Relaxed structures: ScSb2S4Br

In ScSb2S4Br, a fraction x of the S atoms was replaced by Se. Every composition used one cell of 8 atoms with 4 of these sites, and the atoms and the lattice relaxed.

ScSb2S4Br (C2/m), relaxed in r2SCAN:
{"group": "C2/m", "cell": {"a": 12.75, "b": 3.756, "c": 9.463, "beta": 118.93}, "sites": [["Br", "2d", 0, 0.5, 0.5], ["S", "4i", 0.1163, 0.5, 0.9472], ["S", "4i", 0.1716, 0, 0.2974], ["Sb", "4i", 0.2157, 0, 0.7572], ["Sc", "2a", 0, 0, 0]]}

ScSb2S4Br (C2/m), relaxed in PBEsol:
{"group": "C2/m", "cell": {"a": 12.372, "b": 3.734, "c": 8.94, "beta": 117.07}, "sites": [["Br", "2d", 0, 0.5, 0.5], ["S", "4i", 0.1185, 0.5, 0.9412], ["S", "4i", 0.1665, 0, 0.3053], ["Sb", "4i", 0.2137, 0, 0.7508], ["Sc", "2a", 0, 0, 0]]}

ScSb2SeS3Br (Cm), relaxed in PBEsol:
{"group": "Cm", "cell": {"a": 12.391, "b": 3.759, "c": 9.108, "beta": 117.0}, "sites": [["Br", "2a", 0.0008, 0.5, 0.4994], ["S", "2a", 0.1203, 0.5, 0.9421], ["S", "2a", 0.3316, 0.5, 0.6974], ["S", "2a", 0.3827, 0, 0.0536], ["Sb", "2a", 0.2139, 0, 0.7551], ["Sb", "2a", 0.2886, 0.5, 0.2457], ["Sc", "2a", 0.4984, 0.5, 0.9929], ["Se", "2a", 0.1639, 0, 0.3138]]}

ScSb2Se2S2Br (C2/m), relaxed in PBEsol:
{"group": "C2/m", "cell": {"a": 12.38, "b": 3.783, "c": 9.256, "beta": 116.7}, "sites": [["Br", "2d", 0, 0.5, 0.5], ["S", "4i", 0.1197, 0.5, 0.9477], ["Sb", "4i", 0.2121, 0, 0.7578], ["Sc", "2a", 0, 0, 0], ["Se", "4i", 0.1645, 0, 0.3118]]}

ScSb2Se3SBr (Cm), relaxed in PBEsol:
{"group": "Cm", "cell": {"a": 12.636, "b": 3.826, "c": 9.296, "beta": 117.53}, "sites": [["Br", "2a", 0.498, 0, 0.5022], ["S", "2a", 0.1195, 0.5, 0.9465], ["Sb", "2a", 0.2116, 0, 0.7526], ["Sb", "2a", 0.2863, 0.5, 0.2454], ["Sc", "2a", 0.0049, 0, 0.9951], ["Se", "2a", 0.1643, 0, 0.3094], ["Se", "2a", 0.332, 0.5, 0.6854], ["Se", "2a", 0.3833, 0, 0.0635]]}

ScSb2Se4Br (C2/m), relaxed in PBEsol:
{"group": "C2/m", "cell": {"a": 12.876, "b": 3.866, "c": 9.348, "beta": 118.31}, "sites": [["Br", "2d", 0, 0.5, 0.5], ["Sb", "4i", 0.2131, 0, 0.7505], ["Sc", "2a", 0, 0, 0], ["Se", "4i", 0.1165, 0.5, 0.9344], ["Se", "4i", 0.1678, 0, 0.312]]}
